Relaxed surfaces of CeNiGe3 (I4mm)

Miller indices refer to the conventional cell with roughly a = 4.3 Å, c = 9.5 Å. A slab's termination, or an adsorbate's site, needn't be the most stable one. Unless it was free, the lattice is the bulk crystal's, which may come from another functional.

A (100) slab (5 Ce, 15 Ge and 5 Ni atoms, net moment 2.8 μB), relaxed in LDA:
25
Lattice="4.2883 0 0 0 9.3883 0 0 0 24.1566" pbc="T T F"
Ge 2.144 2.336 7.682
Ge 0 3.889 7.684
Ge 2.144 7.04 7.712
Ni 0 6.152 8.007
Ce 0 9.363 8.011
Ge 0 2.45 9.88
Ce 2.144 4.679 9.926
Ge 2.144 8.683 9.926
Ni 2.144 1.562 9.957
Ge 0 7.137 9.989
Ce 0 0.07 12.078
Ge 2.144 2.44 12.078
Ge 0 3.982 12.078
Ni 0 6.243 12.078
Ge 2.144 7.121 12.078
Ni 2.144 1.562 14.199
Ce 2.144 4.679 14.231
Ge 0 7.137 14.168
Ge 2.144 8.683 14.231
Ge 0 2.45 14.277
Ni 0 6.152 16.149
Ce 0 9.363 16.146
Ge 2.144 7.04 16.445
Ge 2.144 2.336 16.475
Ge 0 3.889 16.472

A (112) slab (4 Ce, 12 Ge and 4 Ni atoms, net moment 0.7 μB), relaxed in LDA with the first 10 atoms held:
20
Lattice="5.5884 0 0 0 6.0646 0 0 0 24.4515" pbc="T T F"
Ge 1.679 3.032 10.337
Ce 2.272 0 10.72
Ge 5.14 1.516 10.768
Ge 5.14 4.548 10.768
Ni 3.583 3.032 11.567
Ge 0.033 0 12.884
Ge 3.495 1.516 13.315
Ce 0.627 3.032 13.268
Ge 3.495 4.548 13.315
Ni 1.938 0 14.114
Ge 3.183 0 7.745
Ge 1.151 1.489 8.14
Ge 1.151 4.576 8.14
Ce 3.843 3.032 8.316
Ni 5.122 0 9.024
Ce 4.685 0 15.647
Ge 3.748 3.032 15.615
Ni 0.376 3.032 15.833
Ge 1.873 1.331 16.059
Ge 1.873 4.734 16.059

A (101) slab (6 Ce, 18 Ge and 6 Ni atoms, net moment 0.6 μB), relaxed in LDA with the first 12 atoms held:
30
Lattice="5.5884 0 0 -2.2977 7.9202 0 0 0 27.282" pbc="T T F"
Ce 3.917 0.694 11.691
Ce -0.026 4.654 11.691
Ge 1.197 1.824 12.702
Ge 2.843 5.785 12.702
Ge 3.324 3.263 13.347
Ge -0.619 7.223 13.347
Ni -0.36 2.471 14.289
Ni 1.285 6.431 14.289
Ge 5.14 0.186 14.653
Ge 1.197 4.146 14.653
Ce 2.272 1.378 15.591
Ce 3.917 5.338 15.591
Ce 5.522 0.008 8.225
Ge 2.843 1.11 8.748
Ge -1.16 5.125 8.711
Ge -0.629 2.696 9.29
Ge 0.955 6.44 9.337
Ni 1.209 1.778 10.383
Ni 2.888 5.8 10.426
Ge 2.806 3.472 10.643
Ge -1.046 7.399 10.78
Ge 1.255 6.483 16.549
Ge -0.439 2.473 16.6
Ge 0.093 0.142 17.421
Ge 1.553 3.802 17.404
Ni 3.582 3.182 18.037
Ni -0.325 7.046 18.039
Ge 3.411 0.904 18.561
Ge -0.498 4.823 18.673
Ce 2.329 5.987 19.128

A (110) slab (4 Ce, 12 Ge and 4 Ni atoms, net moment 0.7 μB), relaxed in LDA with the first 10 atoms held:
20
Lattice="5.5884 0 0 -2.2977 5.0942 0 0 0 26.193" pbc="T T F"
Ge 4.969 0.4 10.822
Ce 1.62 2.564 10.822
Ni -1.012 4.264 10.822
Ge -1.101 2.516 12.338
Ge 0.545 5.063 12.338
Ce 5.563 0.017 13.855
Ni 2.931 1.717 13.855
Ge 1.026 2.947 13.855
Ge -1.101 2.516 15.371
Ge 0.545 5.063 15.371
Ge 0.744 3.13 7.456
Ce 5.514 0.048 8.019
Ni 2.451 2.026 8.481
Ge -1.074 2.604 9.189
Ge 0.476 5.003 9.189
Ce 1.557 2.604 16.821
Ni -1.054 4.291 16.772
Ge 4.983 0.391 17.042
Ge 2.82 0.159 18.267
Ge 4.306 2.458 18.267
